Relaxed structures from a DFT study of these cases:
- H2 adsorbed on Mo(110), with half a layer of O in threefold hollows (2×1)
- the reaction H2 → H* + H* (on the surface's metal atoms) on Mo(110), with half a layer of O in threefold hollows (2×1)
- the reaction H2 → H* + H* (with one H going to the surface's O) on Mo(110), with half a layer of O in threefold hollows (2×1)

They can include metastable forms and reference structures, such as a clean host or a free molecule. Learned potentials proposed many of the starting structures, and made any amorphous part.

A slab (H2Mo64O8), relaxed in r2SCAN+rVV10 with the first 32 atoms held:
74
Lattice="10.8912 0 0 -3.6304 10.2683 0 0 0 22.5" pbc="T T F"
Mo 0.908 1.284 6
Mo 3.63 1.284 6
Mo 6.353 1.284 6
Mo 9.076 1.284 6
Mo 0 3.851 6
Mo 2.723 3.851 6
Mo 5.446 3.851 6
Mo 8.168 3.851 6
Mo -0.908 6.418 6
Mo 1.815 6.418 6
Mo 4.538 6.418 6
Mo 7.261 6.418 6
Mo -1.815 8.985 6
Mo 0.908 8.985 6
Mo 3.63 8.985 6
Mo 6.353 8.985 6
Mo 0 0 8.223
Mo 2.723 0 8.223
Mo 5.446 0 8.223
Mo 8.168 0 8.223
Mo -0.908 2.567 8.223
Mo 1.815 2.567 8.223
Mo 4.538 2.567 8.223
Mo 7.261 2.567 8.223
Mo -1.815 5.134 8.223
Mo 0.908 5.134 8.223
Mo 3.63 5.134 8.223
Mo 6.353 5.134 8.223
Mo -2.723 7.701 8.223
Mo 0 7.701 8.223
Mo 2.723 7.701 8.223
Mo 5.446 7.701 8.223
Mo 3.611 1.298 10.431
Mo 9.057 1.298 10.43
Mo 2.704 3.865 10.431
Mo 8.15 3.864 10.43
Mo 1.796 6.432 10.431
Mo 7.242 6.432 10.43
Mo 0.889 8.999 10.431
Mo 6.334 8.999 10.43
Mo 0.902 1.292 10.484
Mo 6.347 1.291 10.484
Mo -0.006 3.858 10.485
Mo 5.441 3.858 10.485
Mo -0.913 6.425 10.485
Mo 4.533 6.426 10.484
Mo -1.821 8.992 10.485
Mo 3.624 8.992 10.484
Mo 5.335 0.081 12.631
Mo 10.782 0.081 12.631
Mo 4.429 2.647 12.633
Mo 9.875 2.646 12.631
Mo 3.522 5.215 12.632
Mo 8.968 5.215 12.63
Mo 2.613 7.781 12.631
Mo 8.058 7.783 12.63
Mo 1.835 2.538 12.7
Mo 7.281 2.538 12.698
Mo 0.927 5.105 12.7
Mo 6.373 5.105 12.695
Mo 0.018 7.672 12.698
Mo 5.464 7.672 12.697
Mo -0.889 10.239 12.7
Mo 4.557 10.239 12.698
O 1.302 0.916 13.811
O 6.749 0.915 13.809
O 0.395 3.482 13.812
O 5.843 3.483 13.81
O 4.936 6.049 13.81
O -0.511 6.05 13.811
O -1.421 8.616 13.811
O 4.026 8.615 13.81
H 7.031 5.777 15.901
H 7.732 5.934 16.095

A slab (H2Mo64O8), relaxed in r2SCAN+rVV10 with the first 32 atoms held:
74
Lattice="10.8912 0 0 -3.6304 10.2683 0 0 0 22.5" pbc="T T F"
Mo 0.908 1.284 6
Mo 3.63 1.284 6
Mo 6.353 1.284 6
Mo 9.076 1.284 6
Mo 0 3.851 6
Mo 2.723 3.851 6
Mo 5.446 3.851 6
Mo 8.168 3.851 6
Mo -0.908 6.418 6
Mo 1.815 6.418 6
Mo 4.538 6.418 6
Mo 7.261 6.418 6
Mo -1.815 8.985 6
Mo 0.908 8.985 6
Mo 3.63 8.985 6
Mo 6.353 8.985 6
Mo 0 0 8.223
Mo 2.723 0 8.223
Mo 5.446 0 8.223
Mo 8.168 0 8.223
Mo -0.908 2.567 8.223
Mo 1.815 2.567 8.223
Mo 4.538 2.567 8.223
Mo 7.261 2.567 8.223
Mo -1.815 5.134 8.223
Mo 0.908 5.134 8.223
Mo 3.63 5.134 8.223
Mo 6.353 5.134 8.223
Mo -2.723 7.701 8.223
Mo 0 7.701 8.223
Mo 2.723 7.701 8.223
Mo 5.446 7.701 8.223
Mo 3.611 1.298 10.431
Mo 9.056 1.298 10.431
Mo 2.703 3.865 10.432
Mo 8.149 3.865 10.43
Mo 1.796 6.432 10.431
Mo 7.241 6.433 10.43
Mo 0.888 8.999 10.431
Mo 6.333 9 10.43
Mo 0.901 1.292 10.484
Mo 6.347 1.291 10.484
Mo -0.006 3.859 10.485
Mo 5.44 3.859 10.485
Mo -0.913 6.425 10.484
Mo 4.532 6.426 10.484
Mo -1.822 8.992 10.485
Mo 3.624 8.993 10.484
Mo 5.335 0.081 12.631
Mo 10.781 0.082 12.631
Mo 4.428 2.648 12.631
Mo 9.874 2.648 12.632
Mo 3.52 5.216 12.632
Mo 8.966 5.215 12.628
Mo 2.612 7.782 12.631
Mo 8.057 7.782 12.631
Mo 1.833 2.538 12.7
Mo 7.279 2.538 12.699
Mo 0.927 5.105 12.7
Mo 6.372 5.106 12.697
Mo 0.018 7.672 12.699
Mo 5.463 7.673 12.697
Mo -0.89 10.239 12.699
Mo 4.556 10.24 12.699
O 1.303 0.915 13.811
O 6.748 0.916 13.811
O 0.395 3.483 13.812
O 5.842 3.483 13.81
O -0.513 6.049 13.812
O 4.937 6.051 13.811
O -1.421 8.616 13.811
O 4.025 8.617 13.811
H 8.211 6.419 15.87
H 7.51 6.321 16.103

A slab (H2Mo64O8), relaxed in r2SCAN+rVV10 with the first 32 atoms held:
74
Lattice="10.8912 0 0 -3.6304 10.2683 0 0 0 22.5" pbc="T T F"
Mo 0.908 1.284 6
Mo 3.63 1.284 6
Mo 6.353 1.284 6
Mo 9.076 1.284 6
Mo 0 3.851 6
Mo 2.723 3.851 6
Mo 5.446 3.851 6
Mo 8.168 3.851 6
Mo -0.908 6.418 6
Mo 1.815 6.418 6
Mo 4.538 6.418 6
Mo 7.261 6.418 6
Mo -1.815 8.985 6
Mo 0.908 8.985 6
Mo 3.63 8.985 6
Mo 6.353 8.985 6
Mo 0 0 8.223
Mo 2.723 0 8.223
Mo 5.446 0 8.223
Mo 8.168 0 8.223
Mo -0.908 2.567 8.223
Mo 1.815 2.567 8.223
Mo 4.538 2.567 8.223
Mo 7.261 2.567 8.223
Mo -1.815 5.134 8.223
Mo 0.908 5.134 8.223
Mo 3.63 5.134 8.223
Mo 6.353 5.134 8.223
Mo -2.723 7.701 8.223
Mo 0 7.701 8.223
Mo 2.723 7.701 8.223
Mo 5.446 7.701 8.223
Mo 3.61 1.298 10.43
Mo 9.06 1.296 10.433
Mo 2.703 3.862 10.426
Mo 8.156 3.868 10.438
Mo 1.797 6.433 10.424
Mo 7.254 6.426 10.442
Mo 0.89 9.012 10.422
Mo 6.332 9 10.427
Mo 0.895 1.291 10.49
Mo 6.351 1.293 10.482
Mo -0.013 3.865 10.49
Mo 5.434 3.856 10.48
Mo -0.901 6.434 10.472
Mo 4.531 6.425 10.481
Mo -1.823 8.995 10.484
Mo 3.623 8.992 10.481
Mo 5.33 0.072 12.629
Mo 10.778 0.072 12.638
Mo 4.419 2.654 12.627
Mo 9.875 2.652 12.648
Mo 3.505 5.212 12.63
Mo 2.612 7.781 12.621
Mo 8.051 7.791 12.624
Mo 1.83 2.531 12.696
Mo 7.256 2.522 12.678
Mo 0.913 5.103 12.686
Mo 6.327 5.104 12.679
Mo 8.914 5.152 12.737
Mo 0.008 7.657 12.677
Mo 5.456 7.672 12.697
Mo -0.892 10.234 12.7
Mo 4.555 10.237 12.699
O 1.294 0.905 13.814
O 6.737 0.9 13.807
O 0.426 3.472 13.821
O 5.857 3.472 13.813
O 4.919 6.047 13.812
O -0.434 6.08 13.827
O -1.421 8.609 13.803
O 4.015 8.614 13.808
H 8.683 4.375 14.488
H 8.205 5.075 14.519

A slab (H2Mo64O8), relaxed in r2SCAN+rVV10 with the first 32 atoms held:
74
Lattice="10.8912 0 0 -3.6304 10.2683 0 0 0 22.5" pbc="T T F"
Mo 0.908 1.284 6
Mo 3.63 1.284 6
Mo 6.353 1.284 6
Mo 9.076 1.284 6
Mo 0 3.851 6
Mo 2.723 3.851 6
Mo 5.446 3.851 6
Mo 8.168 3.851 6
Mo -0.908 6.418 6
Mo 1.815 6.418 6
Mo 4.538 6.418 6
Mo 7.261 6.418 6
Mo -1.815 8.985 6
Mo 0.908 8.985 6
Mo 3.63 8.985 6
Mo 6.353 8.985 6
Mo 0 0 8.223
Mo 2.723 0 8.223
Mo 5.446 0 8.223
Mo 8.168 0 8.223
Mo -0.908 2.567 8.223
Mo 1.815 2.567 8.223
Mo 4.538 2.567 8.223
Mo 7.261 2.567 8.223
Mo -1.815 5.134 8.223
Mo 0.908 5.134 8.223
Mo 3.63 5.134 8.223
Mo 6.353 5.134 8.223
Mo -2.723 7.701 8.223
Mo 0 7.701 8.223
Mo 2.723 7.701 8.223
Mo 5.446 7.701 8.223
Mo 3.612 1.298 10.431
Mo 9.057 1.298 10.43
Mo 2.704 3.864 10.429
Mo 8.149 3.865 10.431
Mo 1.796 6.432 10.429
Mo 7.241 6.431 10.432
Mo 0.889 8.999 10.43
Mo 6.334 8.999 10.431
Mo 0.902 1.291 10.485
Mo 6.348 1.292 10.485
Mo -0.005 3.858 10.485
Mo 5.44 3.859 10.485
Mo -0.913 6.426 10.484
Mo 4.533 6.426 10.484
Mo -1.821 8.993 10.484
Mo 3.624 8.992 10.486
Mo 5.336 0.081 12.631
Mo 10.782 0.08 12.631
Mo 4.428 2.648 12.632
Mo 9.874 2.647 12.632
Mo 3.521 5.213 12.628
Mo 8.966 5.215 12.632
Mo 2.611 7.78 12.634
Mo 8.058 7.782 12.631
Mo 1.834 2.538 12.698
Mo 7.28 2.539 12.7
Mo 0.926 5.105 12.695
Mo 6.371 5.106 12.7
Mo 0.017 7.673 12.694
Mo 5.463 7.673 12.698
Mo -0.889 10.24 12.698
Mo 4.557 10.24 12.698
O 1.303 0.915 13.81
O 6.749 0.916 13.811
O 0.395 3.483 13.809
O 5.84 3.482 13.811
O 4.93 6.049 13.811
O -0.508 6.051 13.81
O -1.418 8.616 13.81
O 4.027 8.619 13.811
H 1.647 7.094 15.948
H 2.374 7.251 15.902
